Relaxed structures: FrCuO

Films of FrCuO with (100) faces were cut to different thicknesses. Each has the bulk's composition, and bare surfaces. Indices refer to the conventional cell of the ordered crystal (Cmcm). The in-plane lattice was held at the bulk's, and all atoms relaxed.

FrCuO (Cmcm), relaxed in PBEsol:
{"group": "Cmcm", "cell": {"a": 6.093, "b": 10.385, "c": 4.982}, "sites": [["Cu", "4a", 0, 0, 0], ["Fr", "4c", 0, 0.316, 0.25], ["O", "4c", 0, 0.1268, 0.75]]}

FrCuO (Cmcm), relaxed in r2SCAN+D4:
{"group": "Cmcm", "cell": {"a": 6.166, "b": 10.427, "c": 4.965}, "sites": [["Cu", "4a", 0, 0, 0], ["Fr", "4c", 0, 0.3191, 0.25], ["O", "4c", 0, 0.1269, 0.75]]}

The (100) surface of FrCuO (Cmcm), 6.1 Å film, relaxed in HSE06:
12
Lattice="10.7246 0 0 0 5.1801 0 0 0 16.0467" pbc="T T F"
Fr 8.373 1.295 6.276
Fr 2.352 3.885 6.276
Cu 5.362 0 7.132
O 4.083 1.295 7.117
Cu 5.362 2.59 7.132
O 6.642 3.885 7.117
Cu 0 0 8.914
O 9.445 1.295 8.93
Cu 0 2.59 8.914
O 1.28 3.885 8.93
Fr 3.011 1.295 9.77
Fr 7.714 3.885 9.77

The (100) surface of FrCuO (Cmcm), 6.1 Å film, relaxed in PBEsol:
12
Lattice="10.3855 0 0 0 4.9813 0 0 0 16.0467" pbc="T T F"
Fr 8.194 1.245 6.276
Fr 2.192 3.736 6.276
O 3.873 1.245 7.034
O 6.513 3.736 7.034
Cu 5.193 0 7.061
Cu 5.193 2.491 7.061
Cu 0 0 8.986
O 9.066 1.245 9.013
Cu 0 2.491 8.986
O 1.32 3.736 9.013
Fr 3.001 1.245 9.77
Fr 7.385 3.736 9.77

The (100) surface of FrCuO (Cmcm), 6.1 Å film, relaxed in r2SCAN:
12
Lattice="10.5624 0 0 0 5.0018 0 0 0 16.0467" pbc="T T F"
Fr 8.338 1.25 6.261
Fr 2.224 3.751 6.261
Cu 5.281 0 7.049
O 3.962 1.25 7.02
Cu 5.281 2.501 7.049
O 6.6 3.751 7.02
Cu 0 0 8.998
O 9.244 1.25 9.026
Cu 0 2.501 8.998
O 1.319 3.751 9.026
Fr 3.057 1.25 9.786
Fr 7.506 3.751 9.786

The (100) surface of FrCuO (Cmcm), 6.1 Å film, relaxed in r2SCAN+D4:
12
Lattice="10.4391 0 0 0 4.97 0 0 0 16.0467" pbc="T T F"
Fr 8.285 1.243 6.257
Fr 2.154 3.728 6.257
Cu 5.22 0 7.017
O 3.893 1.243 6.994
Cu 5.22 2.485 7.017
O 6.546 3.728 6.994
Cu 0 0 9.03
Cu 0 2.485 9.03
O 9.113 1.243 9.053
O 1.326 3.728 9.053
Fr 3.066 1.243 9.79
Fr 7.373 3.728 9.79

The (100) surface of FrCuO (Cmcm), 9.1 Å film, relaxed in HSE06:
18
Lattice="10.7246 0 0 0 5.1801 0 0 0 19.0934" pbc="T T F"
Fr 8.496 1.295 6.524
Fr 2.228 3.885 6.524
Cu 5.362 0 6.606
O 4.075 1.295 6.633
Cu 5.362 2.59 6.606
O 6.649 3.885 6.633
Cu 0 0 9.547
Fr 3.355 1.295 9.547
O 9.442 1.295 9.547
Cu 0 2.59 9.547
O 1.283 3.885 9.547
Fr 7.369 3.885 9.547
Cu 5.362 0 12.488
O 4.075 1.295 12.46
Cu 5.362 2.59 12.488
O 6.649 3.885 12.46
Fr 8.496 1.295 12.57
Fr 2.228 3.885 12.57

The (100) surface of FrCuO (Cmcm), 9.1 Å film, relaxed in PBEsol:
18
Lattice="10.3855 0 0 0 4.9813 0 0 0 19.0934" pbc="T T F"
Fr 8.301 1.245 6.52
Fr 2.084 3.736 6.52
Cu 5.193 0 6.593
O 3.867 1.245 6.597
Cu 5.193 2.491 6.593
O 6.518 3.736 6.597
Cu 0 0 9.547
Fr 3.314 1.245 9.547
O 9.064 1.245 9.547
Cu 0 2.491 9.547
O 1.322 3.736 9.547
Fr 7.071 3.736 9.547
Cu 5.193 0 12.5
O 3.867 1.245 12.497
Cu 5.193 2.491 12.5
O 6.518 3.736 12.497
Fr 8.301 1.245 12.573
Fr 2.084 3.736 12.573

The (100) surface of FrCuO (Cmcm), 9.1 Å film, relaxed in r2SCAN:
18
Lattice="10.5624 0 0 0 5.0018 0 0 0 19.0934" pbc="T T F"
Fr 8.446 1.25 6.47
Fr 2.117 3.751 6.47
Cu 5.281 0 6.554
O 3.956 1.25 6.562
Cu 5.281 2.501 6.554
O 6.606 3.751 6.562
Cu 0 0 9.547
Fr 3.371 1.25 9.547
O 9.242 1.25 9.547
Cu 0 2.501 9.547
O 1.321 3.751 9.547
Fr 7.191 3.751 9.547
Cu 5.281 0 12.539
O 3.956 1.25 12.531
Cu 5.281 2.501 12.539
O 6.606 3.751 12.531
Fr 8.446 1.25 12.624
Fr 2.117 3.751 12.624

The (100) surface of FrCuO (Cmcm), 9.1 Å film, relaxed in r2SCAN+D4:
18
Lattice="10.4391 0 0 0 4.97 0 0 0 19.0934" pbc="T T F"
Cu 5.22 0 6.545
Fr 8.382 1.243 6.465
Cu 5.22 2.485 6.545
Fr 2.057 3.728 6.465
O 3.888 1.243 6.553
O 6.551 3.728 6.553
Cu 0 0 9.547
Fr 3.357 1.243 9.547
O 9.113 1.243 9.547
Cu 0 2.485 9.547
O 1.326 3.728 9.547
Fr 7.082 3.728 9.547
Cu 5.22 0 12.548
O 3.888 1.243 12.541
Cu 5.22 2.485 12.548
O 6.551 3.728 12.541
Fr 8.382 1.243 12.628
Fr 2.057 3.728 12.628

The (100) surface of FrCuO (Cmcm), 12.2 Å film, relaxed in HSE06:
24
Lattice="10.7246 0 0 0 5.1801 0 0 0 22.1401" pbc="T T F"
Fr 8.486 1.295 6.455
Fr 2.239 3.885 6.455
Cu 5.362 0 6.79
O 4.08 1.295 6.811
Cu 5.362 2.59 6.79
O 6.645 3.885 6.811
Cu 0 0 9.304
O 9.445 1.295 9.304
Cu 0 2.59 9.304
O 1.279 3.885 9.304
Fr 3.362 1.295 9.674
Fr 7.363 3.885 9.674
Fr 8.724 1.295 12.466
Fr 2 3.885 12.466
Cu 5.362 0 12.836
O 4.083 1.295 12.836
Cu 5.362 2.59 12.836
O 6.641 3.885 12.836
Cu 0 0 15.35
O 9.442 1.295 15.329
Cu 0 2.59 15.35
O 1.282 3.885 15.329
Fr 3.123 1.295 15.685
Fr 7.601 3.885 15.685

The (100) surface of FrCuO (Cmcm), 12.2 Å film, relaxed in PBEsol:
24
Lattice="10.3855 0 0 0 4.9813 0 0 0 22.1401" pbc="T T F"
Fr 8.282 1.245 6.433
Fr 2.104 3.736 6.433
Cu 5.193 0 6.759
O 3.87 1.245 6.756
Cu 5.193 2.491 6.759
O 6.515 3.736 6.756
Cu 0 0 9.328
O 9.066 1.245 9.329
Cu 0 2.491 9.328
O 1.32 3.736 9.329
Fr 3.287 1.245 9.664
Fr 7.098 3.736 9.664
Fr 8.48 1.245 12.476
Fr 1.905 3.736 12.476
Cu 5.193 0 12.812
O 3.873 1.245 12.811
Cu 5.193 2.491 12.812
O 6.512 3.736 12.811
Cu 0 0 15.381
O 9.063 1.245 15.384
Cu 0 2.491 15.381
O 1.322 3.736 15.384
Fr 3.089 1.245 15.707
Fr 7.297 3.736 15.707

The (100) surface of FrCuO (Cmcm), 12.2 Å film, relaxed in r2SCAN:
24
Lattice="10.5624 0 0 0 5.0018 0 0 0 22.1401" pbc="T T F"
Fr 8.43 1.25 6.374
Fr 2.133 3.751 6.374
Cu 5.281 0 6.695
O 3.959 1.25 6.696
Cu 5.281 2.501 6.695
O 6.603 3.751 6.696
Cu 0 0 9.307
O 9.243 1.25 9.31
Cu 0 2.501 9.307
O 1.319 3.751 9.31
Fr 3.353 1.25 9.638
Fr 7.209 3.751 9.638
Fr 8.635 1.25 12.502
Fr 1.928 3.751 12.502
Cu 5.281 0 12.833
O 3.962 1.25 12.83
Cu 5.281 2.501 12.833
O 6.601 3.751 12.83
Cu 0 0 15.445
O 9.24 1.25 15.444
Cu 0 2.501 15.445
O 1.322 3.751 15.444
Fr 3.148 1.25 15.766
Fr 7.414 3.751 15.766

The (100) surface of FrCuO (Cmcm), 12.2 Å film, relaxed in r2SCAN+D4:
24
Lattice="10.4391 0 0 0 4.97 0 0 0 22.1401" pbc="T T F"
Fr 8.365 1.243 6.369
Fr 2.074 3.728 6.369
Cu 5.22 0 6.688
O 3.891 1.243 6.687
Cu 5.22 2.485 6.688
O 6.548 3.728 6.687
Cu 0 0 9.316
O 9.114 1.243 9.317
Cu 0 2.485 9.316
O 1.325 3.728 9.317
Fr 3.337 1.243 9.64
Fr 7.102 3.728 9.64
Fr 8.556 1.243 12.501
Fr 1.883 3.728 12.501
Cu 5.22 0 12.824
O 3.895 1.243 12.823
Cu 5.22 2.485 12.824
O 6.544 3.728 12.823
Cu 0 0 15.453
O 9.11 1.243 15.453
Cu 0 2.485 15.453
O 1.329 3.728 15.453
Fr 3.145 1.243 15.771
Fr 7.294 3.728 15.771

The (100) surface of FrCuO (Cmcm), 15.2 Å film, relaxed in HSE06:
30
Lattice="10.7246 0 0 0 5.1801 0 0 0 25.1868" pbc="T T F"
Fr 8.493 1.295 6.501
Fr 2.231 3.885 6.501
Cu 5.362 0 6.69
O 4.078 1.295 6.713
Cu 5.362 2.59 6.69
O 6.647 3.885 6.713
Cu 0 0 9.439
O 9.447 1.295 9.44
Cu 0 2.59 9.439
O 1.278 3.885 9.44
Fr 3.361 1.295 9.606
Fr 7.364 3.885 9.606
Cu 5.362 0 12.593
O 4.087 1.295 12.593
Fr 8.745 1.295 12.593
Cu 5.362 2.59 12.593
Fr 1.98 3.885 12.593
O 6.638 3.885 12.593
Fr 3.361 1.295 15.58
Fr 7.364 3.885 15.58
Cu 0 0 15.748
O 9.447 1.295 15.747
Cu 0 2.59 15.748
O 1.278 3.885 15.747
Cu 5.362 0 18.497
O 4.078 1.295 18.474
Cu 5.362 2.59 18.497
O 6.647 3.885 18.474
Fr 8.493 1.295 18.686
Fr 2.231 3.885 18.686

The (100) surface of FrCuO (Cmcm), 15.2 Å film, relaxed in PBEsol:
30
Lattice="10.3855 0 0 0 4.9813 0 0 0 25.1868" pbc="T T F"
Fr 8.292 1.245 6.484
Fr 2.094 3.736 6.484
Cu 5.193 0 6.652
O 3.868 1.245 6.654
Cu 5.193 2.491 6.652
O 6.518 3.736 6.654
Cu 0 0 9.455
O 9.066 1.245 9.454
Cu 0 2.491 9.455
O 1.319 3.736 9.454
Fr 3.292 1.245 9.586
Fr 7.093 3.736 9.586
Cu 5.193 0 12.593
O 3.876 1.245 12.593
Fr 8.487 1.245 12.593
Cu 5.193 2.491 12.593
Fr 1.898 3.736 12.593
O 6.51 3.736 12.593
Fr 3.292 1.245 15.601
Fr 7.093 3.736 15.601
Cu 0 0 15.731
O 9.066 1.245 15.732
Cu 0 2.491 15.731
O 1.319 3.736 15.732
Cu 5.193 0 18.535
O 3.868 1.245 18.533
Cu 5.193 2.491 18.535
O 6.518 3.736 18.533
Fr 8.292 1.245 18.703
Fr 2.094 3.736 18.703

The (100) surface of FrCuO (Cmcm), 15.2 Å film, relaxed in r2SCAN:
30
Lattice="10.5624 0 0 0 5.0018 0 0 0 25.1868" pbc="T T F"
Fr 8.439 1.25 6.392
Fr 2.124 3.751 6.392
Cu 5.281 0 6.586
O 3.957 1.25 6.589
Cu 5.281 2.501 6.586
O 6.605 3.751 6.589
Cu 0 0 9.401
O 9.244 1.25 9.403
Cu 0 2.501 9.401
O 1.318 3.751 9.403
Fr 3.347 1.25 9.554
Fr 7.215 3.751 9.554
Cu 5.281 0 12.593
O 3.964 1.25 12.593
Fr 8.647 1.25 12.593
Cu 5.281 2.501 12.593
Fr 1.916 3.751 12.593
O 6.598 3.751 12.593
Fr 3.347 1.25 15.633
Fr 7.215 3.751 15.633
Cu 0 0 15.786
O 9.244 1.25 15.784
Cu 0 2.501 15.786
O 1.318 3.751 15.784
Cu 5.281 0 18.601
O 3.957 1.25 18.598
Cu 5.281 2.501 18.601
O 6.605 3.751 18.598
Fr 8.439 1.25 18.795
Fr 2.124 3.751 18.795

The (100) surface of FrCuO (Cmcm), 15.2 Å film, relaxed in r2SCAN+D4:
30
Lattice="10.4391 0 0 0 4.97 0 0 0 25.1868" pbc="T T F"
Fr 8.375 1.243 6.391
Fr 2.064 3.728 6.391
Cu 5.22 0 6.575
O 3.889 1.243 6.578
Cu 5.22 2.485 6.575
O 6.55 3.728 6.578
Cu 0 0 9.412
O 9.115 1.243 9.411
Cu 0 2.485 9.412
O 1.324 3.728 9.411
Fr 3.333 1.243 9.552
Fr 7.106 3.728 9.552
Cu 5.22 0 12.593
O 3.897 1.243 12.593
Fr 8.561 1.243 12.593
Cu 5.22 2.485 12.593
Fr 1.878 3.728 12.593
O 6.542 3.728 12.593
Fr 3.333 1.243 15.635
Fr 7.106 3.728 15.635
Cu 0 0 15.775
O 9.115 1.243 15.776
Cu 0 2.485 15.775
O 1.324 3.728 15.776
Cu 5.22 0 18.612
O 3.889 1.243 18.609
Cu 5.22 2.485 18.612
O 6.55 3.728 18.609
Fr 8.375 1.243 18.796
Fr 2.064 3.728 18.796
